Relaxed structures from a DFT study of SiICH3 adsorbed on Si-terminated hexagonal MoSi2(10-11)

They can include metastable forms and reference structures, such as a clean host or a free molecule. Learned potentials proposed many of the starting structures, and made any amorphous part.

A slab (CH3IMo18Si43), relaxed in rev-vdW-DF2 with the first 27 atoms held:
66
Lattice="10.3614 0 0 -1.1248 10.3002 0 0 0 22.5" pbc="T T F"
Si 4.466 0.665 6
Si 9.451 2.389 6.018
Si 7.545 4.098 6
Si 2.169 5.822 6.018
Si 0.262 7.532 6
Si 5.248 9.255 6.018
Si 1.502 1.751 6.596
Si 4.58 5.184 6.596
Si 7.659 8.617 6.596
Si 7.383 1.099 7.139
Mo 5.476 2.832 7.148
Si 0.1 4.532 7.139
Mo 8.555 6.265 7.148
Si 3.179 7.965 7.139
Mo 1.273 9.699 7.148
Mo 9.818 0.487 7.717
Mo 2.536 3.92 7.717
Mo 5.614 7.354 7.717
Si 3.408 1.566 8.296
Mo 8.417 3.292 8.287
Si 6.487 4.999 8.296
Mo 1.134 6.726 8.287
Si -0.796 8.433 8.296
Mo 4.213 10.159 8.287
Si 0.491 2.657 8.839
Si 3.57 6.09 8.839
Si 6.649 9.524 8.839
Si 1.386 0.372 9.372
Si 6.373 2.102 9.425
Si 4.472 3.801 9.364
Si 9.441 5.531 9.415
Si 7.539 7.243 9.372
Si 2.158 8.973 9.421
Si 1.479 4.912 10.044
Si 8.773 1.47 10.075
Si 4.565 8.344 10.084
Mo 2.339 2.561 10.485
Mo 5.437 5.977 10.521
Mo 8.497 9.418 10.476
Si 4.264 0.819 10.565
Si 0.064 7.703 10.591
Si 7.335 4.283 10.676
Mo 9.798 3.628 11.105
Mo 2.485 7.068 11.13
Mo 6.702 0.184 11.197
Mo 5.211 3.012 11.583
Mo 1.049 9.929 11.607
Mo 8.402 6.509 11.651
Si 3.327 4.719 11.834
Si 0.302 1.294 11.852
Si 6.466 8.116 11.857
Si 0.436 5.802 12.209
Si 3.431 9.297 12.244
Si 7.61 2.375 12.259
Si 8.791 0.014 12.817
Si 3.192 1.715 12.825
Si 1.461 3.466 12.847
Si 4.432 6.955 12.797
Si 9.398 8.647 12.828
Si 5.626 4.945 13.045
Si 7.678 5.757 13.926
I 8.369 3.339 14.847
H 7.119 7.635 15.414
C 7.597 6.658 15.582
H 8.613 6.836 15.965
H 7.024 6.096 16.332

A slab (CH3IMo18Si43), relaxed in rev-vdW-DF2 with the first 27 atoms held:
66
Lattice="10.3614 0 0 -1.1248 10.3002 0 0 0 22.5" pbc="T T F"
Si 4.466 0.665 6
Si 9.451 2.389 6.018
Si 7.545 4.098 6
Si 2.169 5.822 6.018
Si 0.262 7.532 6
Si 5.248 9.255 6.018
Si 1.502 1.751 6.596
Si 4.58 5.184 6.596
Si 7.659 8.617 6.596
Si 7.383 1.099 7.139
Mo 5.476 2.832 7.148
Si 0.1 4.532 7.139
Mo 8.555 6.265 7.148
Si 3.179 7.965 7.139
Mo 1.273 9.699 7.148
Mo 9.818 0.487 7.717
Mo 2.536 3.92 7.717
Mo 5.614 7.354 7.717
Si 3.408 1.566 8.296
Mo 8.417 3.292 8.287
Si 6.487 4.999 8.296
Mo 1.134 6.726 8.287
Si -0.796 8.433 8.296
Mo 4.213 10.159 8.287
Si 0.491 2.657 8.839
Si 3.57 6.09 8.839
Si 6.649 9.524 8.839
Si 1.394 0.368 9.371
Si 6.367 2.106 9.418
Si 4.472 3.806 9.372
Si 9.461 5.528 9.422
Si 7.531 7.234 9.359
Si 2.153 8.962 9.423
Si 8.773 1.467 10.075
Si 1.505 4.901 10.058
Si 4.557 8.343 10.074
Mo 2.347 2.55 10.475
Mo 5.433 5.991 10.487
Mo 8.504 9.397 10.518
Si 4.278 0.835 10.575
Si 7.366 4.27 10.576
Si 0.064 7.692 10.639
Mo 6.695 0.204 11.166
Mo 9.791 3.613 11.179
Mo 2.506 7.052 11.162
Mo 5.264 3.049 11.61
Mo 8.314 6.476 11.642
Mo 1.072 9.929 11.609
Si 0.336 1.29 11.826
Si 3.372 4.697 11.848
Si 6.436 8.154 11.822
Si 7.668 2.425 12.231
Si 0.39 5.763 12.247
Si 3.457 9.274 12.228
Si 8.679 0.096 12.802
Si 3.256 1.734 12.816
Si 1.512 3.423 12.845
Si 6.211 5.138 12.819
Si 4.568 6.91 12.831
Si -0.912 8.925 12.913
Si 8.509 6.998 14.021
I 0.328 6.11 15.171
H 6.55 7.901 15.232
C 7.47 7.385 15.542
H 7.196 6.448 16.05
H 8.032 8.021 16.241

A slab (CH3IMo18Si43), relaxed in rev-vdW-DF2 with the first 27 atoms held:
66
Lattice="10.3614 0 0 -1.1248 10.3002 0 0 0 22.5" pbc="T T F"
Si 4.466 0.665 6
Si 9.451 2.389 6.018
Si 7.545 4.098 6
Si 2.169 5.822 6.018
Si 0.262 7.532 6
Si 5.248 9.255 6.018
Si 1.502 1.751 6.596
Si 4.58 5.184 6.596
Si 7.659 8.617 6.596
Si 7.383 1.099 7.139
Mo 5.476 2.832 7.148
Si 0.1 4.532 7.139
Mo 8.555 6.265 7.148
Si 3.179 7.965 7.139
Mo 1.273 9.699 7.148
Mo 9.818 0.487 7.717
Mo 2.536 3.92 7.717
Mo 5.614 7.354 7.717
Si 3.408 1.566 8.296
Mo 8.417 3.292 8.287
Si 6.487 4.999 8.296
Mo 1.134 6.726 8.287
Si -0.796 8.433 8.296
Mo 4.213 10.159 8.287
Si 0.491 2.657 8.839
Si 3.57 6.09 8.839
Si 6.649 9.524 8.839
Si 1.393 0.367 9.364
Si 6.362 2.097 9.415
Si 4.46 3.81 9.372
Si 9.441 5.54 9.421
Si 7.543 7.239 9.372
Si 2.169 8.969 9.425
Si 8.762 1.479 10.045
Si 1.487 4.911 10.084
Si 4.569 8.336 10.075
Mo 2.358 2.543 10.521
Mo 5.419 5.985 10.476
Mo 8.497 9.428 10.484
Si 7.347 4.269 10.592
Si 0.061 7.686 10.565
Si 4.256 0.849 10.674
Mo 6.719 0.195 11.105
Mo 9.768 3.634 11.131
Mo 2.498 7.051 11.198
Mo 8.331 6.495 11.607
Mo 1.008 9.88 11.583
Mo 5.323 3.075 11.651
Si 0.248 1.286 11.835
Si 3.387 4.684 11.857
Si 6.459 8.16 11.852
Si 7.718 2.368 12.21
Si 0.353 5.863 12.244
Si 3.407 9.242 12.258
Si 8.743 0.032 12.847
Si 1.354 3.523 12.797
Si 6.32 5.214 12.829
Si 4.587 6.88 12.818
Si 9.35 8.582 12.825
Si 2.55 1.513 13.045
Si 4.603 2.325 13.928
I 4.163 10.208 14.848
H 4.045 4.211 15.4
C 4.519 3.232 15.578
H 5.534 3.413 15.966
H 3.939 2.681 16.331

A slab (CH3IMo18Si43), relaxed in rev-vdW-DF2 with the first 27 atoms held:
66
Lattice="10.3614 0 0 -1.1248 10.3002 0 0 0 22.5" pbc="T T F"
Si 4.466 0.665 6
Si 9.451 2.389 6.018
Si 7.545 4.098 6
Si 2.169 5.822 6.018
Si 0.262 7.532 6
Si 5.248 9.255 6.018
Si 1.502 1.751 6.596
Si 4.58 5.184 6.596
Si 7.659 8.617 6.596
Si 7.383 1.099 7.139
Mo 5.476 2.832 7.148
Si 0.1 4.532 7.139
Mo 8.555 6.265 7.148
Si 3.179 7.965 7.139
Mo 1.273 9.699 7.148
Mo 9.818 0.487 7.717
Mo 2.536 3.92 7.717
Mo 5.614 7.354 7.717
Si 3.408 1.566 8.296
Mo 8.417 3.292 8.287
Si 6.487 4.999 8.296
Mo 1.134 6.726 8.287
Si -0.796 8.433 8.296
Mo 4.213 10.159 8.287
Si 0.491 2.657 8.839
Si 3.57 6.09 8.839
Si 6.649 9.524 8.839
Si 1.388 0.372 9.372
Si 6.367 2.103 9.418
Si 4.473 3.804 9.373
Si 9.447 5.525 9.424
Si 7.542 7.255 9.36
Si 2.155 8.968 9.426
Si 8.767 1.477 10.081
Si 1.486 4.913 10.064
Si 4.557 8.34 10.079
Mo 2.339 2.562 10.484
Mo 5.453 5.984 10.509
Mo 8.501 9.427 10.47
Si 4.263 0.824 10.574
Si 7.342 4.279 10.622
Si 0.059 7.704 10.603
Mo 9.774 3.625 11.147
Mo 6.696 0.193 11.174
Mo 2.494 7.054 11.153
Mo 5.238 3.02 11.605
Mo 1.054 9.924 11.609
Mo 8.352 6.523 11.658
Si 0.315 1.286 11.848
Si 3.352 4.697 11.848
Si 6.453 8.161 11.828
Si 7.656 2.379 12.212
Si 0.407 5.799 12.214
Si 3.444 9.284 12.244
Si 8.771 0.04 12.823
Si 3.203 1.73 12.823
Si 4.481 6.944 12.797
Si 9.385 8.675 12.836
Si 1.461 3.462 12.856
Si 5.87 5.016 12.978
Si 7.839 5.942 14.055
H 8.997 3.799 14.61
C 8.717 4.702 15.174
H 9.637 5.167 15.565
I 7.007 7.626 15.739
H 8.083 4.424 16.027

A slab (CH3IMo18Si43), relaxed in rev-vdW-DF2 with the first 27 atoms held:
66
Lattice="10.3614 0 0 -1.1248 10.3002 0 0 0 22.5" pbc="T T F"
Si 4.466 0.665 6
Si 9.451 2.389 6.018
Si 7.545 4.098 6
Si 2.169 5.822 6.018
Si 0.262 7.532 6
Si 5.248 9.255 6.018
Si 1.502 1.751 6.596
Si 4.58 5.184 6.596
Si 7.659 8.617 6.596
Si 7.383 1.099 7.139
Mo 5.476 2.832 7.148
Si 0.1 4.532 7.139
Mo 8.555 6.265 7.148
Si 3.179 7.965 7.139
Mo 1.273 9.699 7.148
Mo 9.818 0.487 7.717
Mo 2.536 3.92 7.717
Mo 5.614 7.354 7.717
Si 3.408 1.566 8.296
Mo 8.417 3.292 8.287
Si 6.487 4.999 8.296
Mo 1.134 6.726 8.287
Si -0.796 8.433 8.296
Mo 4.213 10.159 8.287
Si 0.491 2.657 8.839
Si 3.57 6.09 8.839
Si 6.649 9.524 8.839
Si 1.387 0.369 9.38
Si 6.377 2.089 9.423
Si 4.491 3.796 9.352
Si 9.408 5.536 9.423
Si 7.545 7.24 9.384
Si 2.157 8.983 9.412
Si 8.778 1.469 10.05
Si 1.422 4.908 10.012
Si 4.556 8.327 10.069
Mo 2.365 2.58 10.489
Mo 5.419 5.976 10.516
Mo 8.507 9.422 10.482
Si 4.292 0.818 10.597
Si 0.047 7.701 10.581
Si 7.324 4.279 10.688
Mo 9.804 3.609 11.147
Mo 2.467 7.088 11.101
Mo 6.718 0.156 11.176
Mo 5.225 2.991 11.646
Si 3.347 4.743 11.578
Mo 8.402 6.501 11.643
Mo 1.07 9.925 11.619
Si 0.29 1.255 11.836
Si 6.432 8.073 11.796
Si 7.712 2.339 12.224
Si 0.443 5.812 12.2
Si 3.482 9.216 12.256
Si 3.162 1.695 12.818
Si 1.513 3.488 12.818
Si 4.375 6.805 12.803
Si -0.94 8.646 12.818
Si 7.626 10.271 12.844
Si 4.198 4.451 13.754
Si 6.362 3.424 13.949
I 7.691 5.631 14.307
H 5.867 1.55 15.466
C 6.516 2.436 15.549
H 7.552 2.101 15.697
H 6.199 3.032 16.415

A slab (CH3IMo18Si43), relaxed in rev-vdW-DF2 with the first 27 atoms held:
66
Lattice="10.3614 0 0 -1.1248 10.3002 0 0 0 22.5" pbc="T T F"
Si 4.466 0.665 6
Si 9.451 2.389 6.018
Si 7.545 4.098 6
Si 2.169 5.822 6.018
Si 0.262 7.532 6
Si 5.248 9.255 6.018
Si 1.502 1.751 6.596
Si 4.58 5.184 6.596
Si 7.659 8.617 6.596
Si 7.383 1.099 7.139
Mo 5.476 2.832 7.148
Si 0.1 4.532 7.139
Mo 8.555 6.265 7.148
Si 3.179 7.965 7.139
Mo 1.273 9.699 7.148
Mo 9.818 0.487 7.717
Mo 2.536 3.92 7.717
Mo 5.614 7.354 7.717
Si 3.408 1.566 8.296
Mo 8.417 3.292 8.287
Si 6.487 4.999 8.296
Mo 1.134 6.726 8.287
Si -0.796 8.433 8.296
Mo 4.213 10.159 8.287
Si 0.491 2.657 8.839
Si 3.57 6.09 8.839
Si 6.649 9.524 8.839
Si 1.385 0.363 9.372
Si 6.379 2.115 9.404
Si 4.474 3.807 9.368
Si 9.434 5.524 9.417
Si 7.541 7.223 9.428
Si 2.16 8.965 9.406
Si 1.471 4.893 10.018
Si 4.547 8.335 10.039
Si 8.775 1.464 10.062
Si 4.258 0.815 10.543
Mo 2.344 2.553 10.486
Si 0.082 7.671 10.536
Mo 8.513 9.382 10.544
Si 7.351 4.287 10.633
Mo 5.455 5.989 10.558
Mo 6.665 0.213 11.091
Mo 9.794 3.609 11.145
Mo 2.508 7.044 11.116
Mo 5.213 3.002 11.59
Mo 1.093 9.908 11.596
Mo 8.444 6.511 11.725
Si 3.238 4.667 11.797
Si 0.329 1.253 11.853
Si 6.399 8.171 11.871
Si 7.622 2.375 12.202
Si 0.477 5.81 12.198
Si 3.488 9.286 12.219
Si 8.659 0.131 12.736
Si 3.205 1.692 12.818
Si 4.422 6.979 12.84
Si -0.578 8.525 12.834
Si 1.45 3.414 12.884
Si 5.465 4.904 13.039
Si 7.741 8.402 13.884
I 7.803 5.231 14.295
C 7.278 8.303 15.711
H 6.32 7.782 15.844
H 7.174 9.343 16.06
H 8.048 7.797 16.307
